Relaxed surfaces of SiCd2S4 (I-4)

Miller indices refer to the conventional cell with roughly a = 5.5 Å, c = 10.4 Å. A slab's termination, or an adsorbate's site, needn't be the most stable one. Unless it was free, the lattice is the bulk crystal's, which may come from another functional.

A (001) slab (12 Cd, 24 S and 6 Si atoms), relaxed in r2SCAN+rVV10 with the first 16 atoms held:
42
Lattice="7.6634 0 0 0 7.6634 0 0 0 30.5752" pbc="T T F"
Cd 5.748 1.916 12.588
Cd 1.916 5.748 12.588
S 0.201 1.661 13.959
S 3.631 2.171 13.959
S 4.032 5.492 13.959
S 7.463 6.003 13.959
Si 0 0 15.288
Cd 3.832 0 15.288
Cd 0 3.832 15.288
Si 3.832 3.832 15.288
S 6.003 0.201 16.617
S 5.492 3.631 16.617
S 2.171 4.032 16.617
S 1.661 7.463 16.617
Cd 1.916 1.916 17.987
Cd 5.748 5.748 17.987
Cd 5.748 5.748 8.294
S 3.847 1.544 8.45
S 7.649 2.288 8.45
S 0.38 5.574 8.644
S 3.452 5.921 8.644
Si 3.775 0.061 9.889
Cd 0.081 0.276 9.898
Cd 3.75 3.556 9.898
Si 0.056 3.771 9.889
S 5.989 4.029 11.151
S 5.506 7.466 11.151
S 2.189 0.229 11.308
S 1.643 3.603 11.308
S 0.229 5.476 19.267
S 3.603 6.019 19.267
S 4.029 1.674 19.425
S 7.467 2.158 19.425
Si 0.061 3.889 20.687
Cd 3.556 3.913 20.677
Cd 0.275 7.582 20.677
Si 3.771 7.607 20.687
S 5.921 4.211 21.932
S 5.574 7.284 21.932
S 2.287 0.013 22.125
S 1.544 3.819 22.125
Cd 5.748 1.916 22.281

A (001) slab (12 Cd, 24 S and 6 Si atoms), relaxed in r2SCAN+rVV10 with the first 14 atoms held:
42
Lattice="7.6634 0 0 0 7.6634 0 0 0 29.205" pbc="T T F"
S 4.032 1.661 12.588
S 7.463 2.171 12.588
S 0.201 5.492 12.588
S 3.631 6.003 12.588
Cd 0 0 13.917
Si 3.832 0 13.917
Si 0 3.832 13.917
Cd 3.832 3.832 13.917
S 2.171 0.201 15.246
S 1.661 3.631 15.246
S 6.003 4.032 15.246
S 5.492 7.463 15.246
Cd 5.748 1.916 16.617
Cd 1.916 5.748 16.617
S 7.575 1.466 7.079
S 3.921 2.366 7.08
S 4.7 5.67 7.404
S 6.796 5.825 7.403
Cd 3.758 0.324 8.499
Cd 0.074 3.508 8.498
Si 7.403 0.065 8.578
Si 4.092 3.766 8.578
S 2.281 4.075 9.728
S 1.55 7.42 9.728
S 5.868 0.283 10.021
S 5.627 3.548 10.02
Cd 1.916 1.916 11.167
Cd 5.747 5.747 11.23
S 3.597 2.104 17.957
S 4.068 5.562 17.957
S 0.136 1.584 18.052
S 7.529 6.082 18.054
Cd 0.001 3.832 19.129
Si 3.833 3.833 19.204
Si 0.001 0.002 19.5
Cd 3.832 0.001 19.494
S 5.474 3.483 20.505
S 2.191 4.184 20.504
S 1.621 0.218 20.887
S 6.044 7.452 20.888
Cd 0.728 2.581 21.962
Cd 6.932 5.094 21.957

A (112) slab (8 Cd, 16 S and 4 Si atoms), relaxed in r2SCAN+rVV10 with the first 10 atoms held:
28
Lattice="6.62 0 0 0 7.6634 0 0 0 26.8102" pbc="T T F"
Si 2.184 0 11.248
Cd 5.494 1.916 11.248
Cd 2.184 3.832 11.248
S 2.307 0.201 13.371
S 5.619 5.492 13.439
S 5.387 2.171 13.767
S 2.011 3.631 13.787
Cd 6.587 0 14.372
Si 6.587 3.832 14.372
Cd 3.277 5.748 14.372
S 3.572 5.678 7.205
S 3.189 2.413 7.253
S 6.386 3.536 7.294
Si 4.481 3.864 8.068
Cd 3.825 0.301 8.242
Cd 1.354 5.1 8.193
S 4.531 4.027 10.23
S 1.224 1.652 10.293
S 0.995 6.004 10.564
S 4.23 7.46 10.674
S 3.258 1.602 15.827
S 0.032 3.945 16.534
S 3.164 6.022 16.982
S 6.225 7.575 17.005
Si 4.122 0.312 17.286
Cd 4.216 3.561 17.267
Cd 1.259 1.783 17.369
S 3.575 1.488 19.004

A (123) slab (12 Cd, 24 S and 6 Si atoms), relaxed in r2SCAN+rVV10 with the first 17 atoms held:
42
Lattice="6.62 0 0 -2.2178 11.9123 0 0 0 27.763" pbc="T T F"
Cd 1.059 8.825 11.699
S 2.324 11.021 11.708
Cd 4.369 6.976 12.202
S -1.284 9.316 12.532
Si 4.369 3.278 13.207
S 2.028 7.045 13.22
S 5.569 5.04 13.355
Cd 1.059 1.43 13.709
S 2.324 3.626 13.719
Cd 2.151 11.493 14.212
S 5.336 1.921 14.543
Si 2.151 7.796 15.217
S -0.189 11.562 15.231
S 3.351 9.557 15.366
Cd 5.461 5.947 15.719
S 0.106 8.143 15.729
Cd 2.151 4.098 16.222
S 0.863 4.095 8.117
Cd -0.909 8.586 8.951
S 4.092 10.275 9.09
S 1.282 7.582 9.216
Si 0.343 5.637 9.494
S 4.83 6.152 9.582
Cd 3.07 4.243 9.779
Cd 0.122 2.642 10.377
S 4.323 2.533 11.143
Si 4.35 10.703 11.153
S 1.198 0.537 11.293
S 1.121 4.862 11.272
S 3.12 6.464 16.539
S -0.172 4.212 17.167
Si 2.09 0.43 17.268
S 3.352 2.14 17.428
Cd 3.083 10.939 17.481
S 0.183 0.818 17.979
Cd 0.454 8.364 18.235
S 0.844 10.858 18.549
Si -0.177 4.913 19.281
Cd 2.855 3.686 19.576
S 4.468 5.486 19.674
S 1.057 6.595 19.7
S 0.601 3.336 20.419

A (103) slab (8 Cd, 16 S and 4 Si atoms), relaxed in r2SCAN+rVV10 with the first 12 atoms held:
28
Lattice="5.4189 0 0 -2.7094 9.7577 0 0 0 25.4309" pbc="T T F"
Cd 2.709 3.716 10.367
S 1.032 5.612 10.703
Cd 2.709 7.467 11.117
S 1.393 9.622 11.33
Si 0 1.459 11.866
S 4.387 3.291 12.245
S -1.393 6.828 13.186
Cd 0 8.96 13.365
S 1.032 1.098 13.701
Cd 2.709 2.953 14.115
S 1.393 5.108 14.328
Si 2.709 6.703 14.864
S 4.28 0.446 6.701
S 1.195 6.011 7.123
Cd 2.397 8.142 7.543
Cd -0.217 1.999 8.181
S 4.116 4.269 8.393
Si 0.016 5.921 8.798
S -1.057 7.755 9.222
S 1.314 1.582 10.226
S 1.722 8.573 15.277
S 3.965 2.217 16.257
Cd -0.05 4.469 16.328
S -1.692 6.363 16.747
Cd -0.254 8.417 16.741
Si 2.336 2.247 17.552
S 1.555 0.46 18.152
S 1.499 3.927 18.3
